Relaxed structures from a DFT study of Rh substituting for Al at the asymmetric 52.2° grain boundary (3 -4 0)/(2 -11 10) (Σ75) in CsCl-type RhAl

They can include metastable forms and reference structures, such as a clean host or a free molecule. Learned potentials proposed many of the starting structures, and made any amorphous part.

A form of the boundary (Al143Rh175), relaxed in r2SCAN:
318
Lattice="8.9356 0 0.0007 -2.9785 14.8927 -0.0004 -6.0442 6.2572 32.377" pbc="T T T"
Rh 0 0 0
Rh 5.964 0.003 -0.001
Rh -0.004 14.889 0.001
Al -1.477 12.828 0.288
Al 1.505 12.827 0.288
Al 4.491 12.835 0.293
Rh 5.975 10.747 0.543
Rh 0.018 10.736 0.552
Rh 3.01 10.756 0.55
Al 4.479 8.638 0.849
Al -1.508 8.636 0.869
Al 1.526 8.641 0.877
Rh -0.011 6.542 1.207
Rh 2.968 6.536 1.19
Rh 5.939 6.54 1.171
Al 1.46 4.448 1.542
Al 4.431 4.454 1.509
Al 7.435 4.453 1.541
Rh 2.947 2.348 1.788
Rh -0.016 2.355 1.808
Rh 5.947 2.352 1.792
Al 1.498 15.171 2.128
Al -1.487 15.18 2.157
Al 4.469 15.192 2.164
Rh -2.955 13.13 2.355
Rh 0.023 13.105 2.363
Rh 3.006 13.128 2.36
Al -1.465 11.031 2.624
Al 1.539 11.035 2.634
Al 4.507 11.012 2.663
Rh 0.013 8.917 2.87
Rh 3.013 8.944 2.871
Rh 5.953 8.939 2.881
Al -1.556 6.828 3.297
Al 1.484 6.81 3.336
Al 4.451 6.872 3.324
Rh 5.9 4.741 3.524
Rh -0.037 4.732 3.608
Rh 2.941 4.741 3.559
Al 4.417 2.627 3.807
Al 7.445 2.652 3.946
Al 1.408 2.686 3.963
Rh 0.012 15.439 4.183
Rh -2.966 15.486 4.23
Rh 2.978 15.472 4.244
Al 1.544 13.4 4.545
Al 4.509 13.43 4.526
Rh 0.071 11.298 4.645
Rh 3.066 11.343 4.641
Rh -2.901 11.379 4.637
Al -1.403 13.382 4.587
Al -1.489 9.216 4.833
Al 1.553 9.217 4.83
Rh -0.075 7.087 5.283
Rh 5.896 7.139 5.304
Rh 2.973 7.219 5.282
Al -1.632 5.049 5.623
Rh 2.989 2.823 5.815
Rh 5.795 2.986 5.801
Al 4.247 5.129 5.779
Rh 1.567 5.125 5.939
Rh -0.111 2.87 6.111
Al -1.242 15.743 6.512
Rh 3.289 9.437 6.562
Rh 5.889 9.425 6.611
Rh 3.049 13.53 6.61
Rh 0.168 13.655 6.625
Rh -2.887 13.795 6.554
Al 4.326 15.701 6.599
Rh 0.065 9.35 6.721
Al 1.577 11.389 6.753
Al 4.768 11.656 6.771
Rh -1.405 11.51 6.985
Rh 1.722 15.906 7.31
Rh 5.746 5.532 7.673
Al 0.86 7.209 7.724
Rh -0.526 5.289 7.766
Al 6.793 3.185 7.928
Al 1.488 3.78 7.923
Rh 4.009 3.596 8.009
Rh 3.1 6.302 8.133
Rh -1.846 7.76 8.35
Al 4.529 8.366 8.469
Rh -2.663 15.851 8.498
Rh 3.287 11.417 8.622
Rh 1.915 9.187 8.754
Al -0.659 9.913 8.889
Al -1.701 13.021 8.855
Rh -3.049 10.644 8.963
Rh 0.662 11.998 8.99
Al 2.267 13.983 9.004
Rh 4.832 13.49 9.138
Rh -0.105 14.839 9.344
Rh 3.825 16.05 9.519
Rh -0.45 3.3 9.614
Al 4.461 1.879 9.662
Rh 2.047 2.543 9.904
Rh 5.872 4.027 10.078
Al 3.441 4.718 10.086
Al -1.471 6.004 10.096
Rh 1.043 5.45 10.154
Rh 4.978 6.765 10.346
Al 2.496 7.474 10.385
Rh -0.026 8.17 10.606
Al -2.521 8.84 10.61
Rh 3.921 9.605 10.758
Al 1.419 10.341 10.848
Al -3.618 11.77 11.008
Rh -1.099 11.006 11.052
Rh 2.862 12.41 11.153
Al 0.385 13.114 11.18
Rh -2.067 13.777 11.337
Al -4.523 14.471 11.385
Rh 1.921 15.133 11.564
Al -0.547 15.789 11.656
Rh -3.013 16.512 11.714
Al 6.46 2.314 11.764
Rh 3.949 3.02 12.013
Al 1.44 3.728 11.981
Rh -1.012 4.423 12.124
Al 5.442 5.117 12.251
Rh 2.968 5.821 12.364
Al 0.472 6.485 12.391
Rh -2.019 7.195 12.529
Al 4.438 7.907 12.569
Rh 1.945 8.591 12.739
Al -0.545 9.285 12.797
Rh -3.039 9.991 12.942
Al 3.413 10.687 12.984
Rh 0.928 11.385 13.149
Al -1.57 12.103 13.214
Rh -4.043 12.772 13.332
Al 2.419 13.455 13.406
Rh -0.058 14.146 13.542
Al -2.544 14.858 13.584
Rh -5.024 15.535 13.723
Al 1.448 16.228 13.814
Rh -1.035 16.928 13.935
Al -0.528 2.716 13.95
Rh 5.933 3.418 14.126
Al 3.443 4.118 14.213
Rh 0.968 4.812 14.31
Al -1.515 5.504 14.375
Rh 4.932 6.212 14.516
Al 2.446 6.906 14.599
Rh -0.035 7.595 14.699
Al -2.522 8.295 14.777
Rh 3.929 8.987 14.902
Al 1.447 9.683 14.989
Rh -1.04 10.38 15.102
Al -3.525 11.073 15.193
Rh 2.93 11.767 15.306
Al 0.446 12.46 15.411
Rh -2.04 13.161 15.5
Al -4.522 13.852 15.595
Rh 1.931 14.544 15.708
Al -0.548 15.245 15.801
Rh -3.031 15.937 15.886
Al -5.51 16.63 15.993
Rh 0.945 17.328 16.105
Al 1.447 3.128 16.189
Rh -1.03 3.821 16.272
Al 5.425 4.519 16.383
Rh 2.946 5.213 16.491
Al 0.464 5.905 16.576
Rh -2.015 6.605 16.669
Al 4.437 7.297 16.781
Rh 1.955 7.989 16.877
Al -0.531 8.689 16.966
Rh -3.015 9.382 17.071
Al 3.441 10.076 17.184
Rh 0.955 10.769 17.275
Al -1.531 11.466 17.388
Rh -4.013 12.163 17.475
Al 2.437 12.854 17.6
Rh -0.05 13.555 17.678
Al -2.531 14.244 17.778
Rh -5.017 14.938 17.86
Al 1.43 15.646 18.002
Rh -1.053 16.337 18.067
Al -3.528 17.031 18.164
Rh -6.018 17.732 18.251
Rh 0.95 4.222 18.442
Al 0.444 18.434 18.427
Al -1.532 4.921 18.563
Rh 4.939 5.615 18.654
Al 2.459 6.291 18.793
Rh -0.027 7.003 18.835
Al -2.504 7.694 18.971
Rh 3.958 8.377 19.044
Al 1.485 9.046 19.163
Rh -1.012 9.765 19.228
Al -3.498 10.462 19.393
Rh 2.954 11.158 19.435
Al 0.46 11.864 19.579
Rh -2.03 12.559 19.638
Al -4.523 13.242 19.808
Rh 1.935 13.954 19.848
Al -0.557 14.664 19.986
Rh -3.053 15.329 20.013
Al -5.527 16.032 20.126
Rh 0.927 16.726 20.253
Al -1.525 17.422 20.396
Rh -4.034 18.13 20.364
Al -6.545 18.835 20.613
Rh 2.928 4.637 20.663
Al 0.462 5.36 20.721
Rh -2.006 6.016 20.813
Al 4.438 6.679 20.992
Rh 1.982 7.372 21.04
Al -0.469 8.036 21.197
Rh -2.946 8.739 21.224
Rh 1.015 10.143 21.325
Al 3.533 9.379 21.369
Al -1.504 10.809 21.529
Rh -4.006 11.545 21.619
Al 2.436 12.309 21.767
Rh -0.059 12.98 21.771
Al -2.58 13.676 21.992
Rh -5.062 14.385 22.031
Rh -1.128 15.699 22.223
Al 1.386 15.146 22.281
Al -3.526 16.432 22.291
Rh -5.957 17.122 22.298
Rh -2.131 18.606 22.473
Al -4.546 19.27 22.715
Rh 0.366 17.85 22.763
Rh -3.91 5.099 22.858
Rh 0.02 6.31 23.033
Rh -4.917 7.659 23.239
Al -2.352 7.167 23.373
Rh -0.747 9.151 23.387
Rh 2.965 10.505 23.414
Al 1.616 8.128 23.522
Al 0.574 11.237 23.488
Rh -1.999 11.962 23.623
Rh -3.372 9.733 23.754
Rh 2.578 5.298 23.879
Al -4.614 12.783 23.908
Rh 1.761 13.39 24.027
Rh -3.184 14.847 24.244
Rh -4.093 17.553 24.368
Al -6.878 17.964 24.449
Al -1.573 17.369 24.454
Rh 0.441 15.86 24.611
Al -0.945 13.941 24.653
Rh -5.83 15.618 24.704
Rh -1.807 5.244 25.067
Rh 1.321 9.64 25.392
Al -4.853 9.493 25.606
Al -1.662 9.761 25.624
Rh -0.15 11.799 25.656
Al -4.411 5.448 25.778
Rh 2.802 7.355 25.823
Rh -0.253 7.494 25.752
Rh -3.134 7.619 25.767
Rh -5.974 11.724 25.765
Rh -3.374 11.713 25.815
Al 1.157 5.407 25.865
Rh 0.026 18.28 26.266
Rh -1.652 16.024 26.438
Al -4.331 16.02 26.598
Rh -5.88 18.164 26.576
Rh -3.074 18.327 26.562
Al 1.548 16.1 26.754
Rh -3.058 13.931 27.095
Rh -5.981 14.01 27.073
Rh -0.009 14.062 27.093
Al -1.638 11.932 27.547
Al 1.404 11.934 27.544
Rh -3.15 9.807 27.736
Rh 2.816 9.771 27.74
Rh -0.155 9.851 27.732
Al -1.628 7.75 27.832
Al 1.319 7.768 27.79
Al -4.594 7.72 27.851
Rh -3.063 5.677 28.132
Rh 2.881 5.663 28.147
Rh -0.097 5.71 28.194
Al -7.529 18.498 28.431
Al -1.492 18.464 28.414
Al -4.502 18.522 28.57
Rh -3.025 16.408 28.818
Rh -0.047 16.418 28.769
Rh -5.985 16.408 28.853
Al -1.569 14.34 29.041
Al -4.536 14.277 29.053
Al 1.471 14.321 29.08
Rh -6.038 12.21 29.496
Rh -3.098 12.205 29.505
Rh -0.097 12.232 29.507
Al -4.592 10.137 29.714
Al -1.624 10.114 29.743
Al 1.38 10.118 29.753
Rh -3.091 8.021 30.016
Rh -0.108 8.045 30.014
Rh 2.871 8.019 30.022
Al -4.554 5.957 30.213
Al -1.582 5.979 30.248
Al 1.402 5.97 30.22
Rh -6.032 18.797 30.585
Rh -3.032 18.801 30.589
Rh -0.068 18.795 30.569
Al -7.52 16.697 30.836
Al -1.545 16.701 30.835
Al -4.516 16.696 30.867
Rh -6.023 14.609 31.206
Rh -3.053 14.613 31.187
Rh -0.074 14.608 31.17
Al -4.564 12.512 31.528
Al -1.611 12.508 31.5
Al 1.423 12.513 31.508
Rh -6.059 10.403 31.834
Rh -3.095 10.394 31.826
Rh -0.103 10.413 31.825
Al -4.576 8.315 32.084
Al -1.59 8.323 32.089
Al 1.393 8.321 32.089

A form of the boundary (Al143Rh175), relaxed in r2SCAN:
318
Lattice="8.9356 0 -0.0026 -2.9785 14.8927 -0.0098 -3.7713 4.965 32.2745" pbc="T T T"
Rh 0 0 0
Rh 5.955 0.001 0.016
Al -1.507 12.824 0.315
Al 1.476 12.825 0.32
Al 4.45 12.824 0.32
Rh -0.018 10.728 0.591
Rh 2.958 10.73 0.589
Rh 5.934 10.725 0.584
Al -1.502 8.631 0.877
Al 1.484 8.633 0.873
Al 4.453 8.632 0.87
Rh 5.962 6.543 1.193
Rh 0.008 6.554 1.19
Rh 2.988 6.553 1.191
Al 1.515 4.467 1.495
Al 4.492 4.458 1.492
Al 7.464 4.46 1.495
Rh 0.02 2.373 1.757
Rh 3.002 2.369 1.757
Rh 5.977 2.363 1.761
Al -1.48 15.183 2.121
Al 1.472 15.182 2.141
Al 4.471 15.179 2.142
Rh -0.022 13.109 2.378
Rh 2.957 13.11 2.391
Rh 5.934 13.11 2.38
Al -1.525 11.028 2.657
Al 1.471 11.028 2.688
Al 4.433 11.034 2.683
Rh -0.007 8.914 2.925
Rh 2.96 8.931 2.931
Rh 5.921 8.922 2.917
Al -1.503 6.82 3.314
Al 1.51 6.839 3.326
Al 4.493 6.83 3.337
Rh 0.031 4.767 3.527
Rh 3.025 4.765 3.524
Rh 5.985 4.727 3.551
Al 1.525 2.644 3.814
Al 4.518 2.635 3.844
Al 7.508 2.653 3.849
Rh -2.969 15.476 4.173
Rh -0.01 15.485 4.21
Rh 2.986 15.461 4.176
Al -1.533 13.435 4.542
Al 1.414 13.443 4.55
Al 4.447 13.399 4.625
Rh -0.06 11.319 4.677
Rh 2.92 11.343 4.737
Rh 5.916 11.317 4.685
Al -1.524 9.179 4.896
Al 1.491 9.204 5.038
Al 4.354 9.247 5.035
Rh 0.003 7.102 5.349
Rh 3.006 7.141 5.34
Rh 5.972 7.107 5.352
Al -1.419 5.029 5.676
Al 1.601 5.087 5.656
Rh 6.074 2.883 5.838
Rh 0.132 2.973 5.812
Rh 3.049 3.006 5.774
Al 4.587 5.034 5.794
Al 4.547 15.721 6.33
Rh -0.144 13.656 6.605
Rh 2.811 13.727 6.592
Rh -2.955 13.779 6.618
Al 1.359 11.568 6.743
Rh 5.949 9.423 6.807
Al 1.081 15.798 6.808
Rh -0.16 9.479 6.878
Al -1.713 11.577 6.891
Rh 4.493 11.655 7.017
Rh 2.852 9.401 7.134
Rh 1.448 1.135 7.26
Al 1.385 7.347 7.529
Rh 0.211 5.125 7.704
Rh 6.246 5.305 7.748
Al 7.65 3.056 7.813
Rh 3.215 5.696 7.779
Rh 4.628 3.221 7.993
Al 2.104 3.482 7.969
Rh 5.023 7.599 8.322
Rh 3.057 16.006 8.295
Rh -1.128 7.373 8.408
Rh 2.505 11.635 8.85
Rh -0.163 11.872 8.77
Al 4.577 10.191 8.943
Al 3.849 13.587 8.932
Al 0.896 9.531 8.97
Rh -1.857 9.862 9.06
Rh -2.829 12.505 9.138
Al -1.177 14.442 9.098
Rh 1.28 14.13 9.216
Rh -3.502 15.346 9.299
Rh 0.441 2.807 9.543
Rh 3.044 1.874 9.686
Rh 6.698 3.455 9.959
Al 4.363 4.302 10.041
Al -0.572 5.38 10.083
Al 3.428 7.051 10.147
Rh 1.992 4.882 10.192
Rh 6.011 6.219 10.422
Rh 0.972 7.488 10.553
Rh 2.663 9.587 10.553
Al -1.375 8.183 10.736
Rh 5.163 8.841 10.892
Rh 0.041 10.322 11.095
Al -2.372 11.018 11.106
Rh 4.157 11.742 11.138
Al 1.611 12.366 11.066
Rh -0.856 13.082 11.278
Al -3.321 13.811 11.273
Rh 3.138 14.521 11.381
Al 0.648 15.161 11.452
Al 4.581 16.576 11.521
Rh -1.865 15.861 11.612
Rh 5.001 2.385 11.879
Al 2.526 3.055 11.862
Rh 0.051 3.768 12.081
Al 6.496 4.464 12.204
Rh 4.015 5.177 12.341
Al 1.541 5.854 12.41
Rh -0.928 6.499 12.577
Al 5.543 7.194 12.667
Rh 3.065 7.901 12.703
Al 0.627 8.609 12.784
Rh -1.884 9.304 13.009
Al 4.539 10.023 12.964
Rh 2.102 10.727 13.068
Al -0.383 11.438 13.215
Rh -2.854 12.135 13.308
Al 3.581 12.841 13.283
Rh 1.115 13.518 13.421
Al -1.378 14.221 13.486
Rh -3.871 14.907 13.613
Al 2.589 15.6 13.656
Rh 0.088 16.276 13.844
Al -2.391 16.958 13.881
Rh 7.037 2.763 14.05
Al 4.542 3.446 14.116
Rh 2.061 4.143 14.275
Al -0.411 4.818 14.378
Rh 6.028 5.521 14.519
Al 3.54 6.234 14.583
Rh 1.068 6.925 14.708
Al -1.397 7.608 14.804
Rh 5.044 8.314 14.897
Al 2.572 9.022 14.93
Rh 0.1 9.715 15.085
Al -2.381 10.421 15.168
Rh 4.082 11.124 15.232
Al 1.605 11.809 15.296
Rh -0.875 12.523 15.436
Al -3.371 13.23 15.507
Rh 3.083 13.914 15.596
Al 0.603 14.607 15.7
Rh -1.882 15.295 15.817
Al -4.37 15.995 15.91
Rh 2.082 16.679 16.024
Al -0.401 17.364 16.129
Rh 0.094 3.156 16.253
Al 6.546 3.839 16.366
Rh 4.058 4.539 16.46
Al 1.573 5.227 16.577
Rh -0.907 5.921 16.681
Al 5.548 6.605 16.77
Rh 3.051 7.312 16.841
Al 0.571 8.025 16.981
Rh -1.906 8.711 17.045
Al 4.557 9.414 17.109
Rh 2.076 10.12 17.192
Al -0.395 10.812 17.347
Rh -2.867 11.521 17.38
Al 3.573 12.227 17.473
Rh 1.108 12.91 17.569
Al -1.364 13.6 17.694
Rh -3.852 14.313 17.758
Al 2.588 15.016 17.899
Rh 0.116 15.691 18.002
Al -2.366 16.389 18.161
Rh -4.86 17.071 18.227
Al 4.568 2.876 18.395
Rh 2.088 3.559 18.433
Al -0.413 4.235 18.621
Rh 6.047 4.927 18.664
Al 3.555 5.613 18.791
Rh 1.062 6.317 18.856
Al -1.404 6.993 18.994
Rh 5.03 7.7 18.969
Al 2.559 8.397 19.062
Rh 0.074 9.107 19.209
Al -2.362 9.811 19.313
Rh 4.06 10.53 19.268
Al 1.549 11.226 19.493
Rh -0.889 11.934 19.574
Al -3.367 12.641 19.61
Rh 3.105 13.336 19.7
Al 0.635 13.981 19.867
Rh -1.838 14.658 19.936
Al -4.32 15.371 20.073
Rh 2.125 16.067 20.196
Al -0.349 16.78 20.415
Rh -2.825 17.449 20.398
Rh 4.042 3.973 20.665
Al -2.405 3.259 20.756
Al 1.529 4.673 20.825
Rh -0.962 5.314 20.896
Al 5.497 6.024 21.004
Rh 3.032 6.753 20.999
Rh -1.981 8.093 21.139
Al 0.565 7.469 21.211
Al 4.549 8.816 21.171
Rh 2.135 9.512 21.182
Rh -2.987 10.993 21.384
Al 3.551 11.652 21.541
Rh -0.487 10.247 21.724
Rh 1.204 12.346 21.724
Rh -3.835 13.616 21.855
Al -1.252 12.784 22.13
Rh 0.184 14.952 22.085
Al 2.748 14.454 22.194
Al -2.187 15.532 22.236
Rh -4.522 16.38 22.318
Rh -0.868 17.961 22.591
Rh 1.735 17.028 22.734
Rh 5.679 4.489 22.978
Rh 0.896 5.704 23.061
Rh 5.005 7.33 23.139
Al 3.353 5.393 23.179
Rh 4.033 9.973 23.217
Al -1.673 6.248 23.345
Al -2.4 9.643 23.334
Al 1.28 10.303 23.307
Rh -0.329 8.2 23.427
Rh 2.339 7.963 23.507
Rh 3.304 12.461 23.869
Rh -0.881 3.829 23.982
Rh -2.847 12.235 23.955
Al 0.072 16.353 24.308
Rh -2.452 16.613 24.284
Rh -1.038 14.138 24.498
Rh -4.07 14.529 24.529
Al 3.461 16.779 24.461
Rh 1.966 14.709 24.573
Al 0.792 12.488 24.748
Rh 0.728 18.699 25.017
Rh -0.675 10.434 25.143
Rh -2.316 8.179 25.26
Al 3.89 8.258 25.386
Rh 2.336 10.355 25.399
Al 1.096 4.036 25.469
Al 0.817 8.267 25.534
Rh -3.773 10.412 25.47
Rh -0.635 6.107 25.685
Rh 5.131 6.055 25.659
Rh 2.321 6.178 25.672
Al -2.371 4.113 25.947
Rh -3.898 16.951 26.439
Al -2.411 14.801 26.483
Rh -0.873 16.829 26.503
Rh 2.044 16.861 26.465
Al 0.575 14.747 26.621
Al 3.595 14.805 26.601
Rh -3.796 12.727 26.925
Rh -0.83 12.694 26.937
Rh 2.173 12.733 26.928
Al -2.178 10.587 27.242
Al 0.685 10.63 27.239
Al 3.7 10.655 27.381
Rh -0.744 8.491 27.54
Rh -3.74 8.517 27.592
Rh 2.236 8.516 27.6
Al -2.271 6.436 27.652
Al 0.763 6.392 27.727
Al 3.709 6.4 27.735
Rh 2.186 4.35 28.067
Rh -0.81 4.373 28.101
Rh 5.145 4.358 28.104
Al -5.332 17.181 28.428
Al -2.342 17.199 28.433
Al 0.651 17.19 28.463
Rh -3.809 15.107 28.726
Rh 2.145 15.067 28.75
Rh -0.848 15.07 28.753
Al -2.317 13.004 28.94
Al 0.667 12.996 28.951
Al 3.679 13.014 28.963
Rh -0.784 10.903 29.346
Rh -3.745 10.913 29.36
Rh 2.183 10.921 29.352
Al -2.257 8.8 29.594
Al 0.705 8.807 29.589
Al 3.701 8.806 29.62
Rh -3.758 6.724 29.897
Rh -0.781 6.724 29.886
Rh 2.198 6.725 29.899
Al -2.295 4.655 30.135
Al 0.704 4.653 30.136
Al 3.656 4.652 30.156
Rh -3.801 17.471 30.516
Rh -0.826 17.465 30.52
Rh 2.156 17.462 30.52
Al -5.287 15.375 30.782
Al -2.316 15.376 30.785
Al 0.661 15.368 30.782
Rh -3.786 13.292 31.084
Rh -0.812 13.281 31.086
Rh 2.168 13.281 31.087
Al -2.277 11.202 31.407
Al 0.692 11.201 31.404
Al 3.678 11.203 31.4
Rh -3.758 9.11 31.693
Rh -0.782 9.105 31.688
Rh 2.194 9.107 31.686
Al -2.273 7.01 31.957
Al 0.7 7.009 31.957
Al 3.683 7.01 31.962
Rh -3.779 19.833 32.261
